Relaxed surfaces of WNiB (C2/m)

Miller indices refer to the conventional cell with roughly a = 8.4 Å, b = 3.1 Å, c = 5.7 Å, beta = 126.3°. A slab's termination, or an adsorbate's site, needn't be the most stable one. Unless it was free, the lattice is the bulk crystal's, which may come from another functional.

A (001) slab (6 B, 6 Ni and 6 W atoms), relaxed in r2SCAN:
18
Lattice="3.2211 0 0 -1.6106 4.1244 0 0 0 27.7922" pbc="T T F"
Ni 0 1.2 7.451
B 1.611 0.443 8.47
W 1.611 2.899 8.529
W 0 1.217 10.027
B 0 3.6 10.024
Ni 1.611 2.92 11.181
Ni 1.611 0.49 11.988
W 0 2.202 13.135
B 1.611 3.919 13.126
W 1.611 0.489 14.657
B 1.611 2.897 14.666
Ni 0 2.201 15.804
Ni 1.611 3.895 16.611
W 1.611 1.474 17.765
B 0 3.216 17.768
B 0 2.248 19.322
W 1.611 3.917 19.264
Ni 1.611 1.491 20.341

A (11-2) slab (10 B, 10 Ni and 10 W atoms), relaxed in r2SCAN:
30
Lattice="4.4277 0 0 1.0899 6.6407 0 0 0 23.9489" pbc="T T F"
B 1.033 4.858 7.423
B 4.347 6.134 7.701
W 1.023 0.175 7.776
Ni 3.209 1.539 7.842
Ni 0.993 2.798 7.781
W 3.184 4.204 8.016
B 4.227 2.719 9.453
W 1.029 4.692 9.71
Ni 4.316 0.679 9.902
Ni 3.251 6.137 9.854
W 2.049 2.118 10.079
B 3.286 4.083 10.291
B 3.057 0.594 11.552
W 4.294 2.558 11.781
Ni 2.05 3.973 11.98
Ni 4.216 5.192 11.969
W 1.973 6.608 12.168
B 2.12 1.931 12.397
B 2.981 5.082 13.658
W 3.128 0.406 13.87
Ni 0.861 1.846 14.047
Ni 3.016 3.029 14.095
W 0.81 4.473 14.239
B 2.039 6.447 14.495
W 3.083 4.961 15.933
Ni 1.968 0.986 16.107
W 4.154 2.35 16.173
B 1.92 3.031 16.248
Ni 5.274 6.367 16.168
B 0.806 4.308 16.526

A (111) slab (10 B, 10 Ni and 10 W atoms), relaxed in r2SCAN:
30
Lattice="4.4277 0 0 2.0026 6.2774 0 0 0 24.8058" pbc="T T F"
Ni 3.164 5.246 7.518
B 4.373 0.678 7.582
W 4.361 2.899 7.932
W 2.145 1.149 8.251
B 2.198 3.442 8.316
Ni 5.424 5.206 8.465
Ni 4.376 0.891 9.646
B 3.121 2.589 9.767
W 3.199 4.905 9.978
W 5.394 3.196 10.34
B 5.443 5.502 10.614
Ni 2.207 0.899 10.795
Ni 3.212 2.949 11.8
B 1.974 4.635 11.944
W 4.461 0.666 12.22
W 4.217 5.216 12.586
B 2.276 1.248 12.862
Ni 1.039 2.933 13.006
Ni 2.044 4.984 14.011
B 3.236 0.38 14.192
W 3.285 2.686 14.466
W 1.051 0.978 14.827
B 1.13 3.294 15.038
Ni 4.302 4.992 15.159
Ni 3.254 0.677 16.341
B 2.053 2.441 16.489
W 2.106 4.734 16.555
W 4.317 2.984 16.874
B 4.306 5.205 17.224
Ni 1.087 0.637 17.288

A (31-1) slab (10 B, 10 Ni and 10 W atoms), relaxed in r2SCAN:
30
Lattice="4.9533 0 0 2.1678 5.9713 0 0 0 23.9929" pbc="T T F"
B 1.352 1.237 7.449
Ni 2.978 2.435 7.725
W 2.767 5.069 7.813
B 4.671 1.203 7.869
Ni 5.192 5.956 7.931
W 5.503 3.324 8.123
B 2.408 3.393 9.444
W 1.591 1.213 9.733
Ni 4.048 2.057 9.944
Ni 4.073 4.581 9.87
W 6.533 5.49 10.096
B 5.733 3.29 10.376
B 3.404 5.637 11.54
W 2.644 3.413 11.781
Ni 2.927 0.834 11.912
Ni 5.095 4.325 12.081
W 5.378 1.747 12.212
B 6.786 5.493 12.453
B 2.289 1.869 13.617
W 3.657 5.64 13.897
Ni 3.974 3.102 14.049
Ni 3.95 0.578 14.123
W 1.478 3.946 14.26
B 0.661 1.766 14.549
W 2.52 1.836 15.87
B 3.351 3.956 16.124
Ni 4.998 5.175 16.062
W 0.302 0.09 16.18
Ni 5.045 2.724 16.268
B 1.717 3.923 16.544

A (201) slab (10 B, 10 Ni and 10 W atoms), relaxed in r2SCAN:
30
Lattice="3.2211 0 0 1.6106 8.8409 0 0 0 25.2206" pbc="T T F"
B 3.221 1.888 7.59
Ni 1.611 7.212 8.218
W 1.611 0.471 8.274
W 1.611 3.216 8.361
Ni 3.221 5.249 8.42
B 3.221 1.787 9.341
B 3.221 7.168 9.476
Ni 3.221 3.65 10.372
W 1.611 5.702 10.393
W 1.611 8.554 10.456
Ni 1.611 1.783 10.583
B 3.221 7.096 11.347
B 1.611 3.655 11.697
Ni 1.611 0.137 12.522
W 3.221 2.196 12.615
W 3.221 5.056 12.606
Ni 1.61 7.115 12.698
B 1.611 3.597 13.523
B 3.221 0.156 13.874
Ni 1.611 5.47 14.637
W 1.611 1.55 14.827
Ni 3.221 3.603 14.849
W 3.221 7.539 14.764
B 3.221 0.085 15.745
B 3.221 5.465 15.88
Ni 3.221 2.003 16.8
W 1.611 4.036 16.859
W 1.61 6.782 16.947
Ni 1.61 0.04 17.003
B 3.221 5.364 17.63
